Relaxed structures from a DFT study of Hf(NH) adsorbed on Hf/N-terminated HfN(100)

They can include metastable forms and reference structures, such as a clean host or a free molecule. Learned potentials proposed many of the starting structures, and made any amorphous part.

A slab (HHf41N41), relaxed in rev-vdW-DF2 with the first 40 atoms held:
83
Lattice="10.1277 0 0 0 10.1277 0 0 0 22.5" pbc="T T F"
N 0.01 0 6
Hf 5.074 0 6
N 3.048 1.013 6
Hf 8.112 1.013 6
Hf 1.023 2.026 6
N 6.087 2.026 6
Hf 4.061 3.038 6
N 9.125 3.038 6
N 2.035 4.051 6
Hf 7.099 4.051 6
Hf 0.01 5.064 6
N 5.074 5.064 6
Hf 3.048 6.077 6
N 8.112 6.077 6
N 1.023 7.089 6
Hf 6.087 7.089 6
N 4.061 8.102 6
Hf 9.125 8.102 6
Hf 2.035 9.115 6
N 7.099 9.115 6
Hf 0.01 0 8.265
N 5.074 0 8.265
Hf 3.048 1.013 8.265
N 8.112 1.013 8.265
N 1.023 2.026 8.265
Hf 6.087 2.026 8.265
N 4.061 3.038 8.265
Hf 9.125 3.038 8.265
Hf 2.035 4.051 8.265
N 7.099 4.051 8.265
N 0.01 5.064 8.265
Hf 5.074 5.064 8.265
N 3.048 6.077 8.265
Hf 8.112 6.077 8.265
Hf 1.023 7.089 8.265
N 6.087 7.089 8.265
Hf 4.061 8.102 8.265
N 9.125 8.102 8.265
N 2.035 9.115 8.265
Hf 7.099 9.115 8.265
Hf 8.095 1.006 10.517
Hf 1.035 2.021 10.518
Hf 4.064 3.019 10.517
Hf 7.095 4.041 10.523
Hf 0.007 5.065 10.518
Hf 3.059 6.1 10.519
Hf 6.075 7.117 10.516
Hf 9.115 8.11 10.522
Hf 2.065 9.12 10.516
N 0.017 0.002 10.561
N 3.049 1.009 10.575
N 6.081 2.017 10.572
N 9.127 3.035 10.553
N 2.04 4.059 10.557
N 5.073 5.067 10.558
N 8.104 6.08 10.558
N 1.024 7.096 10.558
N 4.059 8.093 10.565
N 7.098 9.117 10.575
Hf 5.067 10.115 10.646
Hf 0.011 0.007 12.701
Hf 9.135 3.044 12.704
Hf 2.028 4.069 12.701
Hf 5.078 5.059 12.698
Hf 8.119 6.061 12.704
Hf 1.005 7.088 12.7
N 8.145 1.028 12.801
Hf 3.007 1.06 12.801
Hf 6.114 2.075 12.767
N 4.05 3.076 12.799
N 3.038 6.061 12.825
N 6.104 7.065 12.769
N 2.006 9.114 12.771
Hf 7.161 9.105 12.802
N 1.016 2.034 12.854
N 7.106 4.067 12.852
N 0.012 5.067 12.85
Hf 4.035 8.055 12.921
N 9.136 8.102 12.854
N 5.073 10.125 12.857
N 4.182 8.344 15.023
Hf 5.061 10.094 14.959
H 3.905 7.749 15.808

A slab (HHf41N41), relaxed in rev-vdW-DF2 with the first 40 atoms held:
83
Lattice="10.1277 0 0 0 10.1277 0 0 0 22.5" pbc="T T F"
N 0.01 0 6
Hf 5.074 0 6
N 3.048 1.013 6
Hf 8.112 1.013 6
Hf 1.023 2.026 6
N 6.087 2.026 6
Hf 4.061 3.038 6
N 9.125 3.038 6
N 2.035 4.051 6
Hf 7.099 4.051 6
Hf 0.01 5.064 6
N 5.074 5.064 6
Hf 3.048 6.077 6
N 8.112 6.077 6
N 1.023 7.089 6
Hf 6.087 7.089 6
N 4.061 8.102 6
Hf 9.125 8.102 6
Hf 2.035 9.115 6
N 7.099 9.115 6
Hf 0.01 0 8.265
N 5.074 0 8.265
Hf 3.048 1.013 8.265
N 8.112 1.013 8.265
N 1.023 2.026 8.265
Hf 6.087 2.026 8.265
N 4.061 3.038 8.265
Hf 9.125 3.038 8.265
Hf 2.035 4.051 8.265
N 7.099 4.051 8.265
N 0.01 5.064 8.265
Hf 5.074 5.064 8.265
N 3.048 6.077 8.265
Hf 8.112 6.077 8.265
Hf 1.023 7.089 8.265
N 6.087 7.089 8.265
Hf 4.061 8.102 8.265
N 9.125 8.102 8.265
N 2.035 9.115 8.265
Hf 7.099 9.115 8.265
Hf 8.086 1.006 10.5
Hf 1.04 2.021 10.515
Hf 4.069 3.01 10.528
Hf 7.085 4.035 10.524
N 2.038 4.054 10.547
Hf 0.006 5.071 10.517
Hf 3.052 6.085 10.527
Hf 6.08 7.112 10.526
Hf 9.104 8.11 10.527
Hf 2.058 9.118 10.533
N 0.002 0.002 10.563
N 3.05 1.005 10.551
N 6.085 2.017 10.616
N 9.123 3.033 10.553
N 5.071 5.059 10.563
N 8.102 6.072 10.561
N 1.016 7.094 10.554
N 4.06 8.101 10.552
N 7.092 9.123 10.618
Hf 5.05 10.117 10.592
N 8.199 1.046 12.695
Hf 9.135 3.052 12.693
Hf 2.015 4.077 12.699
Hf 5.07 5.023 12.711
Hf 8.106 6.08 12.709
Hf 1.005 7.082 12.706
Hf 0.007 10.125 12.702
Hf 2.98 1.1 12.787
N 0.995 2.039 12.847
N 4.058 3.06 12.807
N 10.125 5.068 12.849
N 6.103 7.059 12.803
Hf 4.054 7.99 12.789
N 1.991 9.101 12.802
N 4.962 10.087 12.768
Hf 6.118 1.977 12.883
N 7.091 4.034 12.853
N 3.034 6.047 12.857
N 9.107 8.114 12.86
Hf 7.094 9.161 12.884
N 6.537 0.484 14.697
Hf 4.659 9.986 14.913
H 7.258 0.726 15.387
